Relaxed surfaces of In7AlAs8 (F-43m)

Miller indices refer to the conventional cell with roughly a = 12.3 Å. A slab's termination, or an adsorbate's site, needn't be the most stable one. Unless it was free, the lattice is the bulk crystal's, which may come from another functional.

A (110) slab (2 Al, 16 As and 14 In atoms), relaxed in RPBE with the first 16 atoms held:
32
Lattice="8.7568 0 0 0 12.384 0 0 0 21.0038" pbc="T T F"
Al 4.378 0 9.455
As 2.19 4.645 9.455
As 6.567 4.645 9.455
In 0 6.197 9.455
In 4.378 6.192 9.455
As 2.285 10.904 9.455
As 6.471 10.904 9.455
In 0 12.379 9.455
As 4.378 1.48 11.548
As 0 1.547 11.646
In 2.193 3.096 11.648
In 6.564 3.096 11.648
As 4.378 7.739 11.644
In 2.186 9.288 11.641
In 6.571 9.288 11.641
As 0 7.672 11.741
As 0 1.263 7.029
As 4.378 7.475 7.032
As 0 7.547 7.083
As 4.378 1.149 7.22
In 2.224 8.852 7.746
In 6.533 8.852 7.746
In 2.188 2.562 7.788
In 6.569 2.562 7.788
Al 0 5.695 13.23
In 4.378 11.885 13.349
In 4.378 5.717 13.381
In 0 11.9 13.381
As 2.053 4.491 13.992
As 6.704 4.491 13.992
As 2.189 10.559 14.069
As 6.568 10.559 14.069

A (110) slab (2 Al, 16 As and 14 In atoms), relaxed in RPBE with the first 16 atoms held:
32
Lattice="8.7568 0 0 0 12.384 0 0 0 21.0038" pbc="T T F"
As 2.189 10.559 5.685
As 6.568 10.559 5.685
As 2.053 4.491 5.762
As 6.704 4.491 5.762
In 4.378 5.717 6.373
In 0 11.9 6.373
In 4.378 11.885 6.405
Al 0 5.695 6.524
As 0 7.672 8.013
As 0 1.547 8.108
In 2.193 3.096 8.106
In 6.564 3.096 8.106
As 4.378 7.739 8.11
In 2.186 9.288 8.113
In 6.571 9.288 8.113
As 4.378 1.48 8.205
Al 4.378 0.042 10.327
As 2.193 4.653 10.338
As 6.564 4.653 10.338
As 2.289 10.947 10.272
As 6.468 10.947 10.272
In 0 0.055 10.407
In 0 6.252 10.389
In 4.378 6.256 10.431
In 2.194 2.59 12.015
In 6.563 2.59 12.015
In 2.225 8.942 12.032
In 6.532 8.942 12.032
As 4.378 1.159 12.573
As 0 7.642 12.725
As 0 1.31 12.816
As 4.378 7.582 12.807

A (110) slab with O added as an adsorbate (2 Al, 16 As, 14 In and 1 O atoms), relaxed in RPBE with the first 16 atoms held:
33
Lattice="8.7568 0 0 0 12.384 0 0 0 21.0038" pbc="T T F"
As 0 1.263 5.779
As 0 7.547 5.833
As 4.378 7.475 5.782
As 4.378 1.149 5.97
In 2.188 2.562 6.538
In 6.569 2.562 6.538
In 2.224 8.852 6.496
In 6.533 8.852 6.496
Al 4.378 0 8.205
As 2.19 4.645 8.205
As 6.567 4.645 8.205
In 0 6.197 8.205
In 4.378 6.192 8.205
As 2.285 10.904 8.205
As 6.471 10.904 8.205
In 0 12.379 8.205
As 4.303 1.472 10.27
As 8.661 1.56 10.411
As 4.413 7.733 10.438
As 0.094 7.803 10.387
In 2.104 3.102 10.456
In 6.436 3.15 10.522
In 2.278 9.395 10.489
In 6.598 9.354 10.529
In 4.162 5.701 12.146
Al 0.242 6.038 12.069
In 4.37 11.949 12.133
In 8.753 11.955 12.175
As 1.933 4.461 12.808
O 7.454 5.838 12.813
As 2.19 10.633 12.911
As 6.559 10.642 12.922
As 6.335 4.404 12.99

A (110) slab with O added as an adsorbate (2 Al, 16 As, 14 In and 1 O atoms), relaxed in RPBE with the first 16 atoms held:
33
Lattice="8.7568 0 0 0 12.384 0 0 0 21.0038" pbc="T T F"
As 2.189 10.559 5.685
As 6.568 10.559 5.685
As 2.053 4.491 5.762
As 6.704 4.491 5.762
In 4.378 5.717 6.373
In 0 11.9 6.373
In 4.378 11.885 6.405
Al 0 5.695 6.524
As 0 7.672 8.013
As 0 1.547 8.108
In 2.193 3.096 8.106
In 6.564 3.096 8.106
As 4.378 7.739 8.11
In 2.186 9.288 8.113
In 6.571 9.288 8.113
As 4.378 1.48 8.205
As 2.185 4.661 10.332
As 6.552 4.658 10.333
As 6.521 10.936 10.266
As 2.26 10.961 10.275
Al 4.404 12.334 10.267
In 0 0.153 10.44
In 4.372 6.265 10.435
In 8.748 6.257 10.375
O 4.517 0.92 11.7
In 2.219 8.948 12.019
In 6.541 8.936 12.022
In 2.112 2.913 12.351
In 6.596 2.924 12.368
As 0.004 7.631 12.72
As 4.376 7.6 12.806
As 8.731 1.373 12.862
As 4.363 1.728 13.346

A (110) slab (2 Al, 16 As and 14 In atoms), relaxed in RPBE with the first 16 atoms held:
32
Lattice="8.7568 0 0 0 12.384 0 0 0 21.0038" pbc="T T F"
As 0 1.263 5.779
As 0 7.547 5.833
As 4.378 7.475 5.782
As 4.378 1.149 5.97
In 2.188 2.562 6.538
In 6.569 2.562 6.538
In 2.224 8.852 6.496
In 6.533 8.852 6.496
Al 4.378 0 8.205
As 2.19 4.645 8.205
As 6.567 4.645 8.205
In 0 6.197 8.205
In 4.378 6.192 8.205
As 2.285 10.904 8.205
As 6.471 10.904 8.205
In 0 12.379 8.205
As 4.376 1.496 10.278
As 8.751 1.546 10.421
As 4.376 7.783 10.395
In 2.183 3.128 10.488
In 6.564 3.133 10.491
As 8.753 7.715 10.474
In 2.183 9.358 10.506
In 6.567 9.36 10.507
Al 8.749 5.76 11.994
In 4.371 5.789 12.146
In 4.376 11.956 12.129
In 8.754 11.946 12.192
As 2.049 4.567 12.789
As 6.694 4.566 12.791
As 2.196 10.632 12.911
As 6.556 10.632 12.912

A (110) slab with CO added as an adsorbate (2 Al, 16 As, 1 C, 14 In and 1 O atoms), relaxed in RPBE with the first 16 atoms held:
34
Lattice="8.7568 0 0 0 12.384 0 0 0 21.0038" pbc="T T F"
As 0 1.263 5.779
As 0 7.547 5.833
As 4.378 7.475 5.782
As 4.378 1.149 5.97
In 2.188 2.562 6.538
In 6.569 2.562 6.538
In 2.224 8.852 6.496
In 6.533 8.852 6.496
Al 4.378 0 8.205
As 2.19 4.645 8.205
As 6.567 4.645 8.205
In 0 6.197 8.205
In 4.378 6.192 8.205
As 2.285 10.904 8.205
As 6.471 10.904 8.205
In 0 12.379 8.205
As 4.38 1.5 10.273
As 0.001 1.553 10.421
As 4.381 7.774 10.408
In 2.19 3.137 10.492
In 6.57 3.137 10.49
As 0.003 7.706 10.457
In 2.185 9.353 10.502
In 6.578 9.354 10.5
In 4.378 11.959 12.117
In 4.377 5.776 12.161
Al 0.006 5.867 12.15
In 0.004 11.951 12.187
As 2.074 4.538 12.806
As 6.688 4.545 12.801
As 2.202 10.633 12.906
As 6.56 10.639 12.904
C 0.003 6.959 13.948
O 0.001 7.454 14.979

A (110) slab with CO added as an adsorbate (2 Al, 16 As, 1 C, 14 In and 1 O atoms), relaxed in RPBE with the first 16 atoms held:
34
Lattice="8.7568 0 0 0 12.384 0 0 0 21.0038" pbc="T T F"
As 0 1.263 5.779
As 0 7.547 5.833
As 4.378 7.475 5.782
As 4.378 1.149 5.97
In 2.188 2.562 6.538
In 6.569 2.562 6.538
In 2.224 8.852 6.496
In 6.533 8.852 6.496
Al 4.378 0 8.205
As 2.19 4.645 8.205
As 6.567 4.645 8.205
In 0 6.197 8.205
In 4.378 6.192 8.205
As 2.285 10.904 8.205
As 6.471 10.904 8.205
In 0 12.379 8.205
As 4.378 1.499 10.276
As 0.001 1.546 10.419
As 4.38 7.778 10.393
In 2.188 3.134 10.492
In 6.569 3.132 10.491
As 0.001 7.716 10.476
In 2.192 9.356 10.504
In 6.568 9.357 10.504
Al 8.756 5.759 11.993
In 4.379 11.962 12.127
In 4.38 5.82 12.193
In 0.002 11.949 12.191
As 2.053 4.566 12.788
As 6.705 4.562 12.788
As 2.201 10.635 12.91
As 6.558 10.636 12.909
C 4.38 7.36 14.815
O 4.386 7.69 15.905

A (110) slab with CO added as an adsorbate (2 Al, 16 As, 1 C, 14 In and 1 O atoms), relaxed in RPBE with the first 16 atoms held:
34
Lattice="8.7568 0 0 0 12.384 0 0 0 21.0038" pbc="T T F"
As 2.189 10.559 5.685
As 6.568 10.559 5.685
As 2.053 4.491 5.762
As 6.704 4.491 5.762
In 4.378 5.717 6.373
In 0 11.9 6.373
In 4.378 11.885 6.405
Al 0 5.695 6.524
As 0 7.672 8.013
As 0 1.547 8.108
In 2.193 3.096 8.106
In 6.564 3.096 8.106
As 4.378 7.739 8.11
In 2.186 9.288 8.113
In 6.571 9.288 8.113
As 4.378 1.48 8.205
Al 4.377 0.038 10.318
As 2.195 4.658 10.335
As 6.567 4.655 10.334
As 2.29 10.945 10.267
As 6.471 10.951 10.271
In 0.006 0.056 10.407
In 0.002 6.255 10.39
In 4.382 6.259 10.433
In 2.198 2.597 12.008
In 6.565 2.593 12.007
In 6.537 8.943 12.026
In 2.227 8.981 12.077
As 4.381 1.16 12.559
As 0.001 7.643 12.72
As 0.003 1.321 12.817
As 4.385 7.585 12.803
C 2.236 10.568 14.673
O 2.279 10.901 15.761

A (110) slab (2 Al, 16 As and 14 In atoms), relaxed in r2SCAN+rVV10 with the first 16 atoms held:
32
Lattice="8.5239 0 0 0 12.0546 0 0 0 20.8244" pbc="T T F"
As 0 7.469 9.209
As 0 1.507 9.301
In 2.137 3.014 9.295
In 6.387 3.014 9.295
As 4.262 7.534 9.301
In 2.125 9.041 9.307
In 6.399 9.041 9.307
As 4.262 1.442 9.392
Al 4.262 0 11.432
As 2.131 4.52 11.432
As 6.393 4.52 11.432
In 0 6.036 11.432
In 4.262 6.027 11.432
As 2.222 10.612 11.432
As 6.301 10.612 11.432
In 0 12.046 11.432
As 2.13 10.263 6.927
As 6.394 10.263 6.927
As 2.011 4.358 6.998
As 6.513 4.358 6.998
In 4.262 5.557 7.613
In 0 11.577 7.612
In 4.262 11.563 7.637
Al 0 5.541 7.733
In 2.129 2.492 13.061
In 6.395 2.492 13.061
In 2.164 8.61 13.097
In 6.359 8.61 13.097
As 4.262 1.114 13.63
As 0 1.217 13.812
As 0 7.334 13.757
As 4.262 7.261 13.806

A (110) slab (2 Al, 16 As and 14 In atoms), relaxed in r2SCAN+rVV10 with the first 16 atoms held:
32
Lattice="8.5239 0 0 0 12.0546 0 0 0 20.8244" pbc="T T F"
As 2.011 4.358 5.748
As 6.513 4.358 5.748
As 2.13 10.263 5.677
As 6.394 10.263 5.677
In 4.262 5.557 6.363
In 0 11.577 6.362
In 4.262 11.563 6.387
Al 0 5.541 6.483
In 2.137 3.014 8.045
In 6.387 3.014 8.045
As 0 7.469 7.959
As 4.262 1.442 8.142
As 0 1.507 8.051
As 4.262 7.534 8.051
In 2.125 9.041 8.057
In 6.399 9.041 8.057
Al 4.262 0.037 10.216
As 2.133 4.532 10.223
As 6.39 4.532 10.223
As 2.221 10.656 10.158
As 6.303 10.656 10.158
In 0 0.058 10.298
In 0 6.091 10.275
In 4.262 6.093 10.312
In 2.134 2.521 11.861
In 6.39 2.521 11.861
In 2.164 8.698 11.871
In 6.36 8.698 11.871
As 4.262 1.125 12.417
As 0 7.428 12.564
As 4.262 7.37 12.64
As 0 1.269 12.662

A (110) slab with O added as an adsorbate (2 Al, 16 As, 14 In and 1 O atoms), relaxed in r2SCAN+rVV10 with the first 16 atoms held:
33
Lattice="8.5239 0 0 0 12.0546 0 0 0 20.8244" pbc="T T F"
As 0 1.217 5.762
As 0 7.334 5.817
As 4.262 7.261 5.769
As 4.262 1.114 5.945
In 2.129 2.492 6.513
In 6.395 2.492 6.513
In 2.164 8.61 6.478
In 6.359 8.61 6.478
Al 4.262 0 8.142
As 2.131 4.52 8.142
As 6.393 4.52 8.142
In 0 6.036 8.142
In 4.262 6.027 8.142
As 2.222 10.612 8.142
As 6.301 10.612 8.142
In 0 12.046 8.142
As 4.18 1.437 10.164
As 0.109 7.625 10.248
As 8.415 1.515 10.291
In 2.035 3.017 10.338
As 4.31 7.514 10.332
In 6.256 3.073 10.404
In 6.432 9.103 10.405
In 2.244 9.157 10.37
Al 0.202 5.904 11.903
In 4.007 5.523 11.982
In 4.268 11.627 11.98
In 8.52 11.627 12.008
As 1.824 4.324 12.642
O 7.17 5.742 12.56
As 2.138 10.344 12.745
As 6.141 4.284 12.801
As 6.39 10.332 12.755

A (110) slab with O added as an adsorbate (2 Al, 16 As, 14 In and 1 O atoms), relaxed in r2SCAN+rVV10 with the first 16 atoms held:
33
Lattice="8.5239 0 0 0 12.0546 0 0 0 20.8244" pbc="T T F"
As 2.011 4.358 5.748
As 6.513 4.358 5.748
As 2.13 10.263 5.677
As 6.394 10.263 5.677
In 4.262 5.557 6.363
In 0 11.577 6.362
In 4.262 11.563 6.387
Al 0 5.541 6.483
In 2.137 3.014 8.045
In 6.387 3.014 8.045
As 0 7.469 7.959
As 4.262 1.442 8.142
As 0 1.507 8.051
As 4.262 7.534 8.051
In 2.125 9.041 8.057
In 6.399 9.041 8.057
As 2.098 4.512 10.228
As 6.332 4.513 10.219
As 6.387 10.625 10.163
As 2.249 10.704 10.19
Al 4.361 12.039 10.152
In 0.019 0.143 10.33
In 4.222 6.09 10.315
In 8.485 6.068 10.264
O 4.645 1.087 11.456
In 2.163 8.704 11.854
In 6.369 8.664 11.869
In 6.292 2.758 12.15
In 1.973 2.78 12.178
As 0.014 7.403 12.554
As 4.253 7.369 12.642
As 8.403 1.302 12.699
As 4.156 1.63 13.176

A (110) slab with S added as an adsorbate (2 Al, 16 As, 14 In and 1 S atoms), relaxed in r2SCAN+rVV10 with the first 16 atoms held:
33
Lattice="8.5239 0 0 0 12.0546 0 0 0 20.8244" pbc="T T F"
As 0 1.217 5.762
As 0 7.334 5.817
As 4.262 7.261 5.769
As 4.262 1.114 5.945
In 2.129 2.492 6.513
In 6.395 2.492 6.513
In 2.164 8.61 6.478
In 6.359 8.61 6.478
Al 4.262 0 8.142
As 2.131 4.52 8.142
As 6.393 4.52 8.142
In 0 6.036 8.142
In 4.262 6.027 8.142
As 2.222 10.612 8.142
As 6.301 10.612 8.142
In 0 12.046 8.142
As 4.239 1.48 10.172
As 8.453 1.5 10.298
In 2.06 3.015 10.339
As 4.279 7.497 10.337
As 0.045 7.569 10.271
In 6.355 3.119 10.398
In 2.193 9.123 10.372
In 6.403 9.099 10.415
In 3.925 5.484 11.957
Al 0.084 5.948 12.047
In 4.265 11.648 11.97
In 8.517 11.612 12.022
As 1.724 4.31 12.638
As 2.144 10.336 12.732
As 6.375 10.337 12.761
As 5.963 4.113 12.87
S 6.886 6.15 13.383

A (110) slab with S added as an adsorbate (2 Al, 16 As, 14 In and 1 S atoms), relaxed in r2SCAN+rVV10 with the first 16 atoms held:
33
Lattice="8.5239 0 0 0 12.0546 0 0 0 20.8244" pbc="T T F"
As 0 1.217 5.762
As 0 7.334 5.817
As 4.262 7.261 5.769
As 4.262 1.114 5.945
In 2.129 2.492 6.513
In 6.395 2.492 6.513
In 2.164 8.61 6.478
In 6.359 8.61 6.478
Al 4.262 0 8.142
As 2.131 4.52 8.142
As 6.393 4.52 8.142
In 0 6.036 8.142
In 4.262 6.027 8.142
As 2.222 10.612 8.142
As 6.301 10.612 8.142
In 0 12.046 8.142
As 4.195 1.455 10.163
As 4.309 7.61 10.235
As 0.009 1.54 10.303
In 6.324 3.023 10.303
In 2.128 3.141 10.44
As 0.007 7.444 10.366
In 2.113 9.093 10.381
In 6.46 9.12 10.392
Al 0.005 5.637 12.037
In 0.013 11.647 12.018
In 4.269 11.623 11.962
In 4.233 5.942 12.2
As 7.063 3.784 12.7
As 2.126 4.507 12.746
As 2.141 10.324 12.732
As 6.401 10.346 12.742
S 6.492 5.961 13.382

A (110) slab with S added as an adsorbate (2 Al, 16 As, 14 In and 1 S atoms), relaxed in r2SCAN+rVV10 with the first 16 atoms held:
33
Lattice="8.5239 0 0 0 12.0546 0 0 0 20.8244" pbc="T T F"
As 0 1.217 5.762
As 0 7.334 5.817
As 4.262 7.261 5.769
As 4.262 1.114 5.945
In 2.129 2.492 6.513
In 6.395 2.492 6.513
In 2.164 8.61 6.478
In 6.359 8.61 6.478
Al 4.262 0 8.142
As 2.131 4.52 8.142
As 6.393 4.52 8.142
In 0 6.036 8.142
In 4.262 6.027 8.142
As 2.222 10.612 8.142
As 6.301 10.612 8.142
In 0 12.046 8.142
As 4.253 1.501 10.106
As 4.217 7.568 10.27
As 8.51 1.429 10.353
In 2.098 3.037 10.402
In 6.416 3.049 10.368
As 0.01 7.559 10.365
In 6.344 9.084 10.362
In 2.146 9.207 10.405
Al 8.513 5.637 11.849
In 4.241 5.616 11.974
In 8.269 11.479 12.008
In 4.365 11.94 12.113
As 1.985 4.442 12.639
As 6.503 4.442 12.615
As 6.134 10.222 12.764
As 1.745 10.083 12.924
S 2.438 0.119 13.566

A (110) slab with S added as an adsorbate (2 Al, 16 As, 14 In and 1 S atoms), relaxed in r2SCAN+rVV10 with the first 16 atoms held:
33
Lattice="8.5239 0 0 0 12.0546 0 0 0 20.8244" pbc="T T F"
As 2.011 4.358 5.748
As 6.513 4.358 5.748
As 2.13 10.263 5.677
As 6.394 10.263 5.677
In 4.262 5.557 6.363
In 0 11.577 6.362
In 4.262 11.563 6.387
Al 0 5.541 6.483
In 2.137 3.014 8.045
In 6.387 3.014 8.045
As 0 7.469 7.959
As 4.262 1.442 8.142
As 0 1.507 8.051
As 4.262 7.534 8.051
In 2.125 9.041 8.057
In 6.399 9.041 8.057
As 2.211 10.695 10.09
Al 4.274 0.036 10.21
As 2.096 4.519 10.217
As 6.403 4.583 10.229
As 6.284 10.582 10.207
In 8.487 0.046 10.329
In 4.21 6.068 10.293
In 0.028 6.178 10.293
In 6.098 8.553 11.849
In 2.111 2.512 11.863
In 6.381 2.558 11.852
In 2.278 9.022 12.054
As 4.259 1.135 12.401
As 8.495 1.278 12.676
As 4.008 7.256 12.668
As 8.095 7.148 12.761
S 0.285 9.23 13.413

A (110) slab with S added as an adsorbate (2 Al, 16 As, 14 In and 1 S atoms), relaxed in r2SCAN+rVV10 with the first 16 atoms held:
33
Lattice="8.5239 0 0 0 12.0546 0 0 0 20.8244" pbc="T T F"
As 2.011 4.358 5.748
As 6.513 4.358 5.748
As 2.13 10.263 5.677
As 6.394 10.263 5.677
In 4.262 5.557 6.363
In 0 11.577 6.362
In 4.262 11.563 6.387
Al 0 5.541 6.483
In 2.137 3.014 8.045
In 6.387 3.014 8.045
As 0 7.469 7.959
As 4.262 1.442 8.142
As 0 1.507 8.051
As 4.262 7.534 8.051
In 2.125 9.041 8.057
In 6.399 9.041 8.057
As 6.295 10.692 10.096
Al 4.236 0.031 10.24
As 6.376 4.515 10.217
As 2.152 4.575 10.232
As 2.212 10.579 10.206
In 0.026 0.055 10.292
In 8.488 6.077 10.268
In 4.305 6.161 10.316
In 2.131 2.549 11.851
In 6.374 2.504 11.857
In 1.928 8.576 11.87
In 6.422 9.013 12.051
As 4.24 1.128 12.432
As 0.001 1.272 12.649
As 8.28 7.346 12.604
As 3.811 7.028 12.798
S 4.491 9.113 13.518

A (110) slab (2 Al, 16 As and 14 In atoms), relaxed in r2SCAN+rVV10 with the first 16 atoms held:
32
Lattice="8.5239 0 0 0 12.0546 0 0 0 20.8244" pbc="T T F"
As 0 1.217 5.762
As 0 7.334 5.817
As 4.262 7.261 5.769
As 4.262 1.114 5.945
In 2.129 2.492 6.513
In 6.395 2.492 6.513
In 2.164 8.61 6.478
In 6.359 8.61 6.478
Al 4.262 0 8.142
As 2.131 4.52 8.142
As 6.393 4.52 8.142
In 0 6.036 8.142
In 4.262 6.027 8.142
As 2.222 10.612 8.142
As 6.301 10.612 8.142
In 0 12.046 8.142
As 4.265 1.459 10.17
As 0.002 1.506 10.303
As 4.261 7.583 10.274
In 2.136 3.048 10.372
In 6.393 3.05 10.374
As 8.523 7.513 10.356
In 2.122 9.115 10.385
In 6.4 9.117 10.385
Al 0.001 5.609 11.864
In 4.262 5.63 11.974
In 0.002 11.625 12.032
In 4.263 11.634 11.974
As 2.016 4.435 12.627
As 6.509 4.434 12.629
As 2.142 10.335 12.745
As 6.385 10.336 12.745
